Relaxed structures from a DFT study of these cases:
- As on Ga's site with added H near the interface of Al2O3 on As-terminated In0.5Ga0.5As(001)
- As on Ga's site near the interface of Al2O3 on As-terminated In0.5Ga0.5As(001)

They can include metastable forms and reference structures, such as a clean host or a free molecule. Learned potentials proposed many of the starting structures, and made any amorphous part.

A periodic cell (Al58As56Ga24H5In24O81, net moment 1 μB), relaxed in r2SCAN:
248
Lattice="11.849 0 0 0 11.7451 0 -0.5169 -0.4714 31.2563" pbc="T T T"
As 0.925 0.744 0.218
As 7.932 2.081 0.242
As 4.127 4.71 0.198
As 8.11 7.742 0.255
As 10.639 4.838 0.403
H 5.229 5.74 0.393
As 0.66 6.507 0.5
As 3.467 9.356 0.63
As 9.589 9.705 0.636
In 11.798 2.76 1.564
In 5.787 8.722 1.559
Ga 2.646 11.471 1.596
Ga 8.515 0.012 1.746
In 5.715 2.958 1.692
Ga 2.614 5.712 1.9
Ga 8.997 5.943 1.863
In 11.669 8.612 1.892
As 4.1 1.311 3.005
As 10.078 1.393 3.11
As 7.379 4.434 3.128
As 4.182 7.183 3.176
As 7.254 10.175 3.209
As 1.41 4.117 3.3
As 1.387 10.134 3.291
As 10.115 7.287 3.529
In 5.66 -0.07 4.628
Ga 8.686 2.84 4.581
Ga 2.843 2.722 4.674
In 5.714 5.744 4.72
Ga 2.796 8.629 4.652
In 11.591 11.628 4.661
In 11.712 5.647 4.782
Ga 8.633 8.756 4.791
As 1.414 1.302 6.129
As 7.325 1.365 6.081
As 4.102 10.162 6.092
As 4.172 4.193 6.161
As 10.007 4.244 6.167
As 1.458 7.181 6.167
As 7.244 7.278 6.221
As 10.057 10.18 6.198
Ga 8.711 -0.064 7.583
In 11.669 2.788 7.598
Ga 2.788 5.676 7.594
Ga 8.656 5.77 7.616
In 11.678 8.657 7.625
Ga 2.766 11.582 7.614
In 5.769 2.772 7.657
In 5.645 8.786 7.734
H 4.757 10.069 8.986
As 4.145 1.298 9.097
As 10.078 1.334 9.082
As 1.412 4.254 9.077
As 7.338 4.283 9.108
As 4.117 7.118 9.082
As 10.065 7.188 9.093
As 1.429 10.117 9.103
As 7.446 10.191 9.107
Ga 2.788 2.794 10.535
Ga 8.722 2.806 10.535
Ga 2.779 8.594 10.547
In 11.671 -0.147 10.55
In 5.712 5.715 10.595
In 11.634 5.685 10.559
Ga 8.744 8.682 10.585
In 5.748 11.561 10.575
As 1.393 1.374 11.996
As 7.355 1.385 12.013
As 1.364 7.158 12.017
As 7.313 7.222 12.015
As 4.179 10.028 12.009
As 4.125 4.227 12.071
As 10.076 4.195 12.059
As 10.099 10.162 12.063
Ga 2.796 -0.166 13.311
Ga 8.661 5.703 13.411
Ga 8.758 -0.021 13.481
Ga 2.673 5.661 13.492
In -0.178 8.643 13.527
In -0.162 2.778 13.609
In 5.802 2.826 13.56
In 5.758 8.631 13.613
As 4.141 1.238 14.795
As 1.433 10.246 14.831
As 4.009 7.102 14.943
As 9.97 7.133 14.881
As 7.421 10.268 14.896
As 1.389 4.239 15.149
As 7.319 4.412 15.059
As 10.127 1.331 15.15
Ga 8.787 8.776 16.322
Ga 2.855 8.851 16.281
In 5.628 -0.21 16.373
Ga 2.784 2.514 16.415
Ga 8.7 2.923 16.467
In 11.527 5.778 16.489
In -0.091 -0.239 16.627
In 5.522 5.711 16.587
As 0.758 7.966 17.509
As 6.586 7.969 17.512
H 8.423 0.322 17.739
As 2.121 0.579 17.794
As 7.318 1.362 17.767
As 4.56 3.504 17.765
As 10.644 9.455 17.937
As 4.67 9.596 17.871
As 9.981 4.511 18.245
H 1.081 7.673 18.961
Al 3.003 3.966 19.437
O 9.61 -0.233 19.74
O 1.402 4.679 19.747
O 6.876 5.904 19.824
Al -0.171 3.761 19.86
Al 6.919 7.855 19.906
O -0.004 1.975 19.964
Al 8.632 5.718 19.97
Al 1.572 1.072 20.084
Al 7.466 1.757 20.192
O 6.942 9.629 20.183
O 4.525 0.373 20.311
O 8.772 7.494 20.399
Al 10.403 1.062 20.498
O 9.135 2.346 20.521
Al 8.335 10.681 20.514
O 3.818 5.179 20.554
Al 5.629 10.838 20.618
O 2.74 2.515 20.654
O 6.103 2.813 20.704
Al 4.5 1.988 20.75
Al 5.473 5.761 20.874
O 7.131 0.18 20.952
Al 2.127 5.858 21.035
O 5.454 7.529 21.083
O 1.143 -0.102 21.288
O 2.633 7.535 21.402
O 11.144 3.881 21.587
O 8.74 4.971 21.602
O 0.384 6.407 21.594
Al 9.849 8.256 21.654
O -0.303 8.91 21.841
O 9.13 9.881 21.878
Al 9.337 3.337 22.015
Al 4.143 8.334 22.005
O 4.736 10.051 22.009
O 10.5 0.751 22.278
O 6.238 5.145 22.404
Al 1.082 7.868 22.386
Al 0.655 10.418 22.372
O 4.415 2.673 22.492
Al 6.18 3.344 22.458
O 1.985 4.779 22.495
O 7.796 2.565 22.644
Al 0.184 5.006 22.624
Al 2.711 3.211 22.732
Al 7.925 5.914 22.917
O 9.293 7.174 22.985
O 1.937 9.411 23.032
Al 9.738 10.861 23.217
Al 11.412 1.856 23.336
O 1.24 2.433 23.303
Al 4.796 10.989 23.573
O 5.892 0.758 23.742
O 10.102 3.012 23.674
O 4.106 7.73 23.71
O 11.413 10.741 23.82
O 8.474 0.034 24.009
Al 7.474 1.491 24.012
O 3.534 0.526 24.109
O 1.237 7.307 24.084
O 7.095 7.078 24.218
O 6.115 3.162 24.309
O 11.444 5.182 24.312
Al 4.636 1.953 24.428
O 8.313 4.867 24.381
O 6.138 10.018 24.364
O 9.062 9.449 24.527
O 3.224 3.308 24.608
Al 8.815 7.728 24.619
Al 2.586 8.576 24.558
Al 5.399 7.196 24.776
O 3.77 9.979 24.844
Al 9.958 4.307 24.899
O -0.033 1.41 25.015
Al 7.718 10.457 24.957
Al 6.681 4.634 25.105
Al 1.526 2.401 25.205
O 5.121 5.491 25.261
Al 0.824 6.086 25.315
Al -0.13 -0.279 25.4
Al 3.022 -0.288 25.665
O 7.899 1.671 25.806
Al 3.608 4.623 25.8
O 2.484 5.908 25.933
O 1.359 10.746 25.932
O 9.574 6.97 25.955
Al 5.322 9.857 25.985
O 0.98 3.699 26.232
O 2.458 1.311 26.277
O 4.941 1.977 26.255
O 5.332 8.098 26.309
O 2.242 8.443 26.317
O 9.861 3.463 26.446
O 10.316 0.04 26.481
Al 9.529 1.671 26.598
O 7.112 10.264 26.593
Al 6.556 2.332 26.763
O 6.82 4.096 26.752
O 0.304 6.71 26.898
O 4.417 11.12 26.873
Al 10.594 7.548 27.237
O 11.149 9.249 27.26
Al 1.143 9.558 27.338
O 3.514 3.861 27.444
Al 3.501 2.041 27.531
Al 2.151 6.984 27.471
Al 1.104 3.664 27.972
Al 5.212 7.622 28.042
Al 10.626 10.821 27.989
O 3.84 6.53 28.244
Al 9.694 3.711 28.301
Al 6.759 4.849 28.346
Al 7.691 10.022 28.258
O 9.38 1.935 28.369
O 6.899 2.025 28.429
O 6.594 6.585 28.418
O 8.406 8.468 28.369
O 0.467 11.13 28.369
O 1.852 2.137 28.61
Al 4.751 11.223 28.64
O 11.355 4.107 28.682
O 1.685 5.299 28.696
O 1.775 8.446 28.657
O 9.05 11.118 28.721
O 8.467 4.915 28.758
O 10.346 6.76 28.831
O 4.706 9.162 28.775
O 4.453 1.342 28.895
Al 3.621 4.894 28.97
O 6.546 11.176 29.011
Al 8.443 6.862 29.092
Al 8.001 0.81 29.208
O 5.424 4.102 29.213
O 2.976 11.041 29.178
Al 1.552 0.463 29.343
Al -0.083 5.735 29.35
Al 3.062 9.277 29.58
Al 5.667 2.358 29.702
H 9.512 9.428 30.466

A periodic cell (Al58As56Ga24H5In24O81, charge +1), relaxed in r2SCAN:
248
Lattice="11.849 0 0 0 11.7451 0 -0.5169 -0.4714 31.2563" pbc="T T T"
As 0.936 0.725 0.22
As 7.966 2.058 0.241
As 4.12 4.634 0.168
As 8.132 7.72 0.251
As 10.638 4.801 0.396
H 5.201 5.683 0.385
As 0.661 6.464 0.471
As 3.479 9.345 0.635
As 9.62 9.681 0.618
In 5.812 8.7 1.518
In 11.796 2.73 1.562
Ga 2.657 11.457 1.588
Ga 8.547 -0.015 1.718
In 5.742 2.926 1.658
Ga 2.604 5.632 1.853
Ga 9.015 5.92 1.859
In 11.703 8.583 1.858
As 4.1 1.316 3.002
As 10.095 1.354 3.119
As 7.399 4.394 3.109
As 4.197 7.096 3.094
As 7.278 10.15 3.181
As 1.402 4.086 3.308
As 1.404 10.109 3.289
As 10.147 7.277 3.507
Ga 2.787 8.499 4.541
In 5.727 -0.023 4.559
Ga 8.702 2.814 4.571
Ga 2.876 2.743 4.682
In 5.725 5.697 4.678
In 11.587 11.572 4.675
In 11.717 5.635 4.779
Ga 8.659 8.736 4.759
As 4.354 9.886 5.873
As 1.405 1.314 6.127
As 7.329 1.366 6.097
As 4.17 4.217 6.178
As 10.02 4.221 6.158
As 1.46 7.177 6.166
As 7.308 7.195 6.157
As 10.021 10.173 6.214
H 3.322 10.647 6.713
Ga 8.667 -0.087 7.62
In 5.778 2.802 7.646
In 11.651 2.8 7.625
Ga 2.786 5.701 7.619
Ga 8.687 5.741 7.612
In 11.656 8.655 7.601
In 5.782 8.622 7.712
Ga 2.488 0.163 7.978
As 10.049 1.335 9.086
As 1.401 4.278 9.091
As 7.328 4.306 9.119
As 4.11 7.177 9.096
As 10.043 7.209 9.093
As 7.329 10.196 9.108
As 4.187 1.381 9.198
As 1.364 10.111 9.159
Ga 8.715 2.829 10.542
In 11.607 -0.116 10.615
Ga 2.763 2.863 10.607
In 5.697 5.745 10.61
In 11.613 5.713 10.57
Ga 2.78 8.621 10.6
Ga 8.688 8.711 10.576
In 5.762 -0.15 10.673
As 1.374 1.395 12.018
As 7.367 1.42 12.044
As 1.351 7.176 12.026
As 7.302 7.236 12.027
As 4.172 10.051 12.037
As 10.068 4.212 12.066
As 4.126 4.269 12.107
As 10.052 10.156 12.082
Ga 2.777 -0.147 13.335
Ga 8.653 5.716 13.425
Ga 8.749 -0.007 13.517
Ga 2.66 5.69 13.52
In -0.196 8.657 13.543
In -0.179 2.8 13.635
In 5.795 2.848 13.596
In 5.754 8.639 13.64
As 4.131 1.252 14.805
As 1.414 10.259 14.839
As 9.96 7.144 14.893
As 7.404 10.284 14.917
As 3.997 7.123 14.96
As 7.317 4.431 15.077
As 10.118 1.346 15.169
As 1.379 4.26 15.16
Ga 8.774 8.787 16.336
Ga 2.841 8.871 16.296
In 5.611 -0.192 16.399
Ga 2.774 2.53 16.424
Ga 8.693 2.939 16.492
In 11.517 5.792 16.507
In -0.101 -0.227 16.645
In 5.509 5.723 16.602
As 0.75 7.98 17.517
As 6.576 7.977 17.517
H 8.415 0.328 17.74
As 2.121 0.585 17.789
As 7.312 1.369 17.78
As 4.56 3.513 17.757
As 10.634 9.466 17.947
As 4.659 9.604 17.879
As 9.983 4.507 18.249
H 1.076 7.693 18.969
Al 3.008 3.96 19.442
O 9.607 -0.234 19.735
O 1.406 4.672 19.747
O 6.875 5.901 19.82
Al -0.164 3.753 19.864
Al 6.919 7.852 19.912
O 0.001 1.967 19.962
Al 8.629 5.714 19.972
Al 1.577 1.066 20.086
Al 7.468 1.755 20.209
O 6.943 9.626 20.181
O 4.528 0.363 20.306
O 8.773 7.489 20.396
Al 10.406 1.057 20.496
O 9.14 2.343 20.517
Al 8.337 10.676 20.515
O 2.747 2.505 20.645
O 3.821 5.171 20.557
Al 5.633 10.833 20.628
O 6.096 2.808 20.705
Al 4.5 1.972 20.764
Al 5.475 5.755 20.877
O 7.134 0.174 20.96
Al 2.13 5.85 21.039
O 5.456 7.524 21.084
O 1.151 -0.112 21.283
O 2.635 7.526 21.405
O 11.147 3.874 21.588
O 8.741 4.964 21.599
O 0.386 6.398 21.596
Al 9.854 8.248 21.653
O -0.298 8.901 21.84
O 9.136 9.873 21.874
Al 9.34 3.331 22.014
Al 4.144 8.326 22.008
O 4.738 10.043 22.011
O 10.504 0.744 22.274
O 6.241 5.139 22.405
Al 1.084 7.858 22.391
Al 0.663 10.408 22.368
O 4.414 2.66 22.498
Al 6.18 3.339 22.459
O 1.987 4.769 22.498
O 7.796 2.554 22.634
Al 0.186 4.998 22.628
Al 2.715 3.205 22.747
Al 7.929 5.908 22.917
O 9.299 7.165 22.982
O 1.942 9.399 23.034
Al 9.746 10.853 23.213
Al 11.414 1.846 23.337
O 1.244 2.42 23.307
Al 4.8 10.978 23.575
O 5.898 0.746 23.739
O 10.102 3.002 23.672
O 4.109 7.719 23.712
O 11.421 10.735 23.815
O 8.48 0.024 24.004
Al 7.48 1.48 24.005
O 3.539 0.514 24.112
O 1.238 7.296 24.092
O 7.102 7.07 24.219
O 6.121 3.151 24.308
O -0.4 5.17 24.317
Al 4.643 1.938 24.427
O 8.317 4.858 24.379
O 6.143 10.006 24.364
O 9.07 9.441 24.526
O 3.229 3.297 24.612
Al 8.823 7.719 24.617
Al 2.591 8.564 24.559
Al 5.406 7.188 24.775
O 3.775 9.966 24.847
Al 9.961 4.298 24.896
O -0.037 1.403 25.02
Al 7.725 10.448 24.954
Al 6.687 4.624 25.103
Al 1.528 2.388 25.207
O 5.128 5.482 25.261
Al 0.829 6.07 25.323
Al -0.124 -0.29 25.396
Al 3.026 -0.301 25.665
O 7.909 1.66 25.801
Al 3.616 4.613 25.797
O 2.492 5.898 25.937
O 1.363 10.735 25.935
O 9.584 6.96 25.951
Al 5.328 9.847 25.984
O 0.989 3.688 26.234
O 2.462 1.298 26.277
O 4.952 1.957 26.254
O 5.34 8.088 26.311
O 2.247 8.431 26.32
O 9.868 3.453 26.443
O 10.323 0.023 26.479
Al 9.543 1.658 26.586
O 7.118 10.257 26.591
O 6.828 4.083 26.749
Al 6.567 2.319 26.757
O 0.312 6.688 26.918
O 4.419 11.104 26.878
Al 10.6 7.54 27.233
O 11.159 9.236 27.261
Al 1.15 9.545 27.339
O 3.53 3.844 27.437
Al 3.514 2.025 27.524
Al 2.169 6.975 27.468
Al 1.112 3.643 27.972
Al 5.224 7.611 28.042
Al 10.634 10.809 27.986
O 3.853 6.517 28.247
Al 9.703 3.698 28.291
Al 6.77 4.835 28.341
Al 7.699 10.012 28.253
O 9.39 1.921 28.362
O 6.909 2.017 28.427
O 6.606 6.571 28.418
O 8.41 8.458 28.369
O 0.474 11.115 28.377
O 1.861 2.12 28.613
Al 4.761 11.21 28.641
O 11.363 4.098 28.678
O 1.705 5.277 28.694
O 1.785 8.431 28.661
O 9.061 11.103 28.722
O 8.478 4.902 28.756
O 10.35 6.753 28.827
O 4.718 9.147 28.785
O 4.462 1.329 28.895
Al 3.632 4.875 28.956
O 6.557 11.168 29.011
Al 8.45 6.847 29.076
Al 8.014 0.798 29.194
O 5.437 4.093 29.215
O 2.987 11.027 29.189
Al 1.564 0.449 29.339
Al -0.062 5.736 29.304
Al 3.072 9.263 29.578
Al 5.674 2.348 29.692
H 9.524 9.402 30.444

A periodic cell (Al58As56Ga24H5In24O81, charge +1), relaxed in r2SCAN:
248
Lattice="11.849 0 0 0 11.7451 0 -0.5169 -0.4714 31.2563" pbc="T T T"
As 0.923 0.737 0.212
As 7.946 2.079 0.232
As 4.139 4.727 0.196
As 8.113 7.742 0.247
As 10.643 4.847 0.388
H 5.247 5.752 0.387
As 0.663 6.516 0.468
As 3.459 9.356 0.626
As 9.592 9.707 0.625
In 11.801 2.764 1.536
In 5.79 8.726 1.524
Ga 2.649 11.477 1.585
Ga 8.516 0.015 1.72
In 5.721 2.956 1.658
Ga 2.617 5.744 1.871
Ga 9.004 5.947 1.851
In 11.686 8.619 1.86
As 4.107 1.319 2.99
As 10.078 1.398 3.087
As 7.382 4.425 3.102
As 4.184 7.203 3.169
As 7.24 10.183 3.18
As 1.413 4.143 3.259
As 1.392 10.137 3.286
As 10.133 7.301 3.504
In 5.657 -0.068 4.612
Ga 2.854 2.766 4.618
Ga 8.685 2.839 4.553
In 11.579 11.626 4.63
In 5.71 5.727 4.677
Ga 2.806 8.648 4.651
Ga 8.625 8.763 4.731
In 11.716 5.649 4.75
As 1.406 1.358 6.049
As 7.32 1.367 6.063
As 10.013 4.243 6.14
As 4.129 10.162 6.124
As 4.17 4.206 6.153
As 1.468 7.174 6.154
As 7.273 7.241 6.154
As 10.012 10.193 6.161
Ga 2.798 -0.039 7.497
In 11.591 8.594 7.52
Ga 8.661 -0.081 7.581
In 5.766 2.771 7.632
In 11.66 2.788 7.57
Ga 2.772 5.665 7.595
Ga 8.663 5.758 7.583
In 5.724 8.732 7.641
As 1.172 10.395 8.817
As 10.026 1.364 9.047
As 4.149 1.298 9.093
As 1.409 4.236 9.067
As 7.328 4.29 9.083
As 4.157 7.139 9.051
As 10.038 7.188 9.089
As 7.353 10.177 9.083
H 2.111 9.563 9.702
Ga 2.785 2.785 10.534
Ga 8.701 2.825 10.518
In 11.615 5.659 10.522
In 5.768 -0.148 10.584
In 11.569 -0.053 10.594
In 5.727 5.697 10.595
Ga 8.692 8.694 10.559
Ga 3.054 8.259 10.887
As 1.397 1.366 12.002
As 7.367 1.388 12.018
As 7.314 7.211 12.017
As 4.224 10.043 12.043
As 10.076 10.138 12.048
As 4.13 4.209 12.066
As 10.074 4.185 12.052
As 1.324 7.063 12.088
Ga 2.773 -0.183 13.336
Ga 8.665 5.689 13.413
Ga 8.762 -0.036 13.488
In -0.195 8.652 13.545
In -0.171 2.766 13.617
In 5.806 2.816 13.572
Ga 2.683 5.582 13.55
In 5.795 8.604 13.661
As 4.144 1.22 14.79
As 1.424 10.229 14.84
As 4.01 7.081 14.943
As 9.969 7.12 14.882
As 7.43 10.269 14.917
As 7.324 4.401 15.06
As 10.122 1.318 15.154
As 1.376 4.199 15.179
Ga 2.855 8.83 16.281
Ga 8.788 8.759 16.334
In 5.624 -0.215 16.393
Ga 2.788 2.48 16.428
Ga 8.697 2.914 16.482
In 11.522 5.769 16.504
In -0.099 -0.248 16.641
In 5.525 5.695 16.594
As 0.762 7.953 17.509
As 6.587 7.954 17.508
H 8.42 0.312 17.745
As 2.127 0.539 17.789
As 7.315 1.353 17.781
As 4.564 3.492 17.751
As 10.646 9.44 17.943
As 4.663 9.574 17.858
As 9.981 4.493 18.243
H 1.092 7.667 18.96
Al 3.012 3.953 19.434
O 9.621 -0.243 19.727
O 1.409 4.667 19.737
O 6.877 5.898 19.815
O 0.005 1.962 19.949
Al -0.161 3.748 19.858
Al 6.922 7.85 19.906
Al 8.63 5.71 19.967
Al 1.579 1.058 20.077
Al 7.47 1.752 20.214
O 6.947 9.627 20.169
O 4.545 0.356 20.298
O 8.776 7.486 20.389
Al 10.412 1.052 20.492
O 9.144 2.338 20.512
O 3.824 5.168 20.544
Al 8.348 10.671 20.507
O 2.751 2.492 20.616
Al 5.65 10.834 20.643
O 6.094 2.801 20.701
Al 4.499 1.965 20.759
Al 5.475 5.755 20.87
O 7.149 0.169 20.966
Al 2.133 5.847 21.029
O 5.458 7.524 21.077
O 1.151 -0.115 21.279
O 2.639 7.523 21.396
O 11.15 3.871 21.581
O 8.742 4.961 21.594
O 0.389 6.396 21.585
Al 9.857 8.244 21.648
O -0.296 8.898 21.834
O 9.139 9.868 21.868
Al 9.342 3.328 22.009
Al 4.145 8.325 22.004
O 4.744 10.042 22.012
O 10.507 0.743 22.27
O 6.24 5.137 22.397
Al 1.087 7.856 22.382
Al 0.662 10.406 22.365
O 4.407 2.662 22.489
Al 6.177 3.337 22.454
O 1.99 4.769 22.489
O 7.795 2.553 22.626
Al 0.187 4.997 22.62
Al 2.717 3.213 22.766
Al 7.928 5.904 22.912
O 9.297 7.163 22.976
O 1.944 9.398 23.025
Al 9.743 10.845 23.213
Al 11.414 1.845 23.334
O 1.243 2.425 23.308
Al 4.799 10.978 23.577
O 5.896 0.748 23.732
O 10.102 3.003 23.667
O 4.11 7.719 23.707
O 11.419 10.731 23.812
O 8.479 0.023 23.999
Al 7.48 1.48 23.999
O 3.539 0.515 24.111
O 1.239 7.294 24.081
O 7.099 7.07 24.211
O 6.118 3.153 24.301
O -0.401 5.17 24.308
Al 4.643 1.939 24.428
O 8.314 4.856 24.373
O 6.142 10.01 24.364
O 9.066 9.441 24.519
O 3.23 3.301 24.613
Al 8.819 7.719 24.61
Al 2.59 8.565 24.555
Al 5.405 7.188 24.773
O 3.774 9.967 24.844
Al 9.96 4.299 24.892
O -0.038 1.4 25.016
Al 7.724 10.45 24.955
Al 6.685 4.624 25.1
Al 1.522 2.387 25.211
O 5.126 5.483 25.258
Al 0.826 6.074 25.315
Al -0.129 -0.292 25.394
Al 3.024 -0.3 25.665
O 7.906 1.663 25.794
Al 3.616 4.617 25.802
O 2.487 5.899 25.931
O 9.58 6.959 25.944
O 1.361 10.737 25.929
Al 5.328 9.848 25.985
O 0.983 3.689 26.233
O 2.461 1.3 26.277
O 4.948 1.963 26.252
O 5.339 8.09 26.307
O 2.242 8.432 26.313
O 9.865 3.454 26.438
O 10.317 0.024 26.474
Al 9.538 1.66 26.585
O 7.117 10.26 26.591
O 6.824 4.085 26.746
Al 6.564 2.32 26.752
O 0.307 6.693 26.905
O 4.42 11.108 26.873
Al 10.596 7.54 27.227
O 11.153 9.239 27.252
Al 1.145 9.547 27.332
O 3.524 3.85 27.441
Al 3.508 2.031 27.527
Al 2.16 6.976 27.465
Al 1.107 3.651 27.972
Al 5.219 7.614 28.04
Al 10.629 10.81 27.982
O 3.847 6.521 28.239
Al 9.699 3.702 28.288
Al 6.763 4.836 28.341
Al 7.693 10.015 28.255
O 9.388 1.925 28.359
O 6.907 2.014 28.418
O 6.599 6.572 28.417
O 8.403 8.46 28.365
O 0.469 11.118 28.368
O 1.857 2.126 28.61
Al 4.756 11.213 28.639
O 11.357 4.102 28.675
O 1.696 5.285 28.692
O 1.779 8.435 28.653
O 9.056 11.107 28.719
O 8.471 4.903 28.753
O 10.342 6.755 28.819
O 4.711 9.151 28.777
O 4.458 1.332 28.893
Al 3.626 4.886 28.963
O 6.551 11.169 29.011
Al 8.444 6.851 29.078
Al 8.011 0.802 29.195
O 5.43 4.09 29.212
O 2.979 11.032 29.177
Al 1.556 0.453 29.335
Al -0.075 5.739 29.314
Al 3.064 9.268 29.572
Al 5.676 2.347 29.686
H 9.5 9.432 30.453

A periodic cell (Al58As56Ga24H5In24O81, charge +1), relaxed in r2SCAN:
248
Lattice="11.849 0 0 0 11.7451 0 -0.5169 -0.4714 31.2563" pbc="T T T"
As 0.924 0.723 0.214
As 7.954 2.066 0.241
As 4.137 4.706 0.2
As 8.116 7.733 0.25
As 10.64 4.818 0.389
H 5.243 5.731 0.404
As 0.664 6.482 0.478
As 3.466 9.327 0.623
As 9.599 9.693 0.633
In 11.798 2.743 1.549
In 5.797 8.714 1.537
Ga 2.646 11.443 1.578
Ga 8.519 -0.003 1.735
In 5.722 2.933 1.659
Ga 9.003 5.928 1.844
Ga 2.616 5.701 1.889
In 11.701 8.598 1.853
As 4.111 1.272 2.971
As 10.083 1.374 3.105
As 7.387 4.403 3.097
As 4.179 7.185 3.168
As 7.254 10.161 3.204
As 1.411 4.1 3.286
As 1.39 10.12 3.292
As 10.145 7.278 3.489
Ga 2.842 2.668 4.615
Ga 8.689 2.822 4.56
In 5.656 11.661 4.62
In 5.714 5.708 4.659
Ga 2.802 8.625 4.654
Ga 8.669 8.742 4.738
In 11.582 11.603 4.655
In 11.711 5.634 4.755
As 1.415 1.282 6.115
As 7.328 1.347 6.069
As 4.186 4.122 6.085
As 10.017 4.223 6.148
As 7.301 7.214 6.127
As 4.105 10.161 6.128
As 1.453 7.17 6.156
As 10.044 10.163 6.202
Ga 2.764 5.566 7.467
Ga 8.674 -0.095 7.589
In 5.777 2.756 7.634
In 11.67 2.771 7.58
Ga 8.669 5.744 7.585
In 11.653 8.621 7.615
In 5.78 8.769 7.56
Ga 2.775 11.612 7.621
As 4.355 6.918 8.795
As 4.136 1.323 9.101
As 10.051 1.337 9.055
As 1.402 4.263 9.058
As 7.344 4.272 9.09
As 10.012 7.204 9.084
As 1.367 10.162 9.088
As 7.332 10.197 9.097
H 3.308 7.686 9.617
Ga 2.762 2.81 10.533
Ga 8.731 2.818 10.52
In 11.602 5.706 10.514
In 5.755 -0.093 10.593
In 11.612 -0.099 10.568
In 5.754 5.668 10.636
Ga 8.68 8.716 10.564
Ga 2.483 8.938 10.875
As 1.369 1.399 11.999
As 7.361 1.428 12.026
As 10.073 4.219 12.047
As 1.302 7.159 12.049
As 7.294 7.245 12.023
As 4.094 4.244 12.072
As 4.215 10.115 12.064
As 10.052 10.174 12.052
Ga 2.773 -0.101 13.354
Ga 8.651 5.718 13.412
Ga 8.742 -0.002 13.494
Ga 2.673 5.682 13.521
In -0.183 2.805 13.618
In 5.789 2.859 13.574
In 11.603 8.679 13.562
In 5.754 8.628 13.657
As 4.136 1.279 14.817
As 1.407 10.268 14.826
As 9.938 7.142 14.902
As 7.4 10.296 14.908
As 3.988 7.127 14.96
As 7.313 4.436 15.064
As 10.11 1.353 15.153
As 1.369 4.266 15.151
Ga 8.759 8.798 16.336
Ga 2.83 8.883 16.289
In 5.612 -0.181 16.401
Ga 2.769 2.549 16.428
Ga 8.688 2.943 16.484
In 11.513 5.8 16.509
In -0.108 -0.214 16.634
In 5.511 5.729 16.597
As 0.742 7.992 17.512
As 6.568 7.986 17.515
H 8.416 0.338 17.743
As 2.114 0.594 17.779
As 7.311 1.378 17.784
As 4.56 3.529 17.753
As 10.626 9.48 17.938
As 4.648 9.61 17.869
As 9.98 4.513 18.248
H 1.071 7.71 18.963
Al 3.01 3.969 19.442
O 9.612 -0.224 19.734
O 1.407 4.683 19.745
O 6.873 5.914 19.817
Al -0.163 3.764 19.864
Al 6.917 7.864 19.911
O 0 1.979 19.957
Al 8.627 5.725 19.973
Al 1.576 1.076 20.078
Al 7.466 1.767 20.218
O 6.942 9.64 20.175
O 4.535 0.369 20.303
O 8.772 7.501 20.393
Al 10.407 1.068 20.498
O 9.14 2.355 20.517
Al 8.341 10.686 20.513
O 2.75 2.507 20.621
O 3.821 5.181 20.556
Al 5.642 10.847 20.642
O 6.088 2.814 20.707
Al 4.494 1.976 20.771
Al 5.473 5.768 20.876
O 7.141 0.184 20.967
Al 2.13 5.86 21.038
O 5.455 7.537 21.082
O 1.15 -0.103 21.275
O 2.636 7.537 21.401
O 11.146 3.886 21.587
O 8.738 4.975 21.599
O 0.386 6.409 21.593
Al 9.854 8.257 21.653
O -0.299 8.912 21.835
O 9.136 9.883 21.872
Al 9.339 3.342 22.015
Al 4.142 8.337 22.009
O 4.741 10.054 22.015
O 10.505 0.757 22.274
O 6.238 5.149 22.402
Al 1.084 7.87 22.386
Al 0.662 10.42 22.365
O 4.404 2.673 22.498
Al 6.175 3.35 22.461
O 1.986 4.782 22.499
O 7.793 2.566 22.631
Al 0.184 5.011 22.628
Al 2.715 3.227 22.775
Al 7.925 5.917 22.919
O 9.297 7.175 22.981
O 1.943 9.412 23.028
Al 9.743 10.859 23.215
Al 11.412 1.858 23.34
O 1.243 2.433 23.313
Al 4.799 10.989 23.581
O 5.895 0.759 23.734
O 10.1 3.015 23.673
O 4.108 7.728 23.711
O 11.419 10.743 23.812
O 8.479 0.035 24.003
Al 7.479 1.491 24.005
O 3.538 0.525 24.116
O 1.236 7.31 24.086
O 7.099 7.082 24.215
O 6.117 3.162 24.307
O -0.402 5.182 24.316
Al 4.642 1.948 24.434
O 8.313 4.867 24.38
O 6.143 10.022 24.368
O 9.069 9.452 24.523
O 3.229 3.309 24.621
Al 8.82 7.73 24.616
Al 2.589 8.577 24.558
Al 5.404 7.196 24.775
O 3.775 9.976 24.847
Al 9.959 4.31 24.901
O -0.039 1.409 25.02
Al 7.725 10.46 24.958
Al 6.684 4.631 25.109
Al 1.522 2.393 25.217
O 5.126 5.491 25.263
Al 0.824 6.09 25.319
Al -0.128 -0.285 25.397
Al 3.025 -0.293 25.669
O 7.905 1.669 25.8
Al 3.614 4.625 25.808
O 2.485 5.905 25.935
O 9.582 6.968 25.949
O 1.361 10.742 25.929
Al 5.329 9.855 25.988
O 0.983 3.691 26.241
O 2.461 1.305 26.283
O 4.949 1.969 26.257
O 5.339 8.097 26.31
O 2.245 8.439 26.317
O 9.863 3.462 26.444
O 10.318 0.031 26.478
Al 9.539 1.667 26.59
O 7.12 10.263 26.594
Al 6.565 2.325 26.762
O 6.823 4.09 26.753
O 0.307 6.703 26.912
O 4.42 11.114 26.878
Al 10.594 7.548 27.236
O 11.154 9.245 27.258
Al 1.146 9.553 27.335
O 3.526 3.855 27.446
Al 3.51 2.035 27.532
Al 2.161 6.983 27.469
Al 1.11 3.653 27.978
Al 5.221 7.618 28.042
Al 10.633 10.818 27.986
O 3.848 6.526 28.243
Al 9.7 3.705 28.297
Al 6.764 4.842 28.347
Al 7.699 10.017 28.257
O 9.389 1.928 28.364
O 6.909 2.021 28.428
O 6.601 6.578 28.419
O 8.412 8.462 28.366
O 0.475 11.125 28.368
O 1.861 2.13 28.618
Al 4.76 11.216 28.643
O 11.36 4.105 28.68
O 1.698 5.288 28.697
O 1.78 8.441 28.656
O 9.06 11.109 28.724
O 8.472 4.909 28.758
O 10.347 6.758 28.829
O 4.714 9.156 28.78
O 4.461 1.336 28.898
Al 3.627 4.89 28.969
O 6.555 11.172 29.012
Al 8.447 6.854 29.083
Al 8.013 0.803 29.2
O 5.432 4.096 29.22
O 2.985 11.034 29.187
Al 1.56 0.455 29.341
Al -0.07 5.74 29.32
Al 3.068 9.27 29.575
Al 5.676 2.352 29.696
H 9.495 9.431 30.459
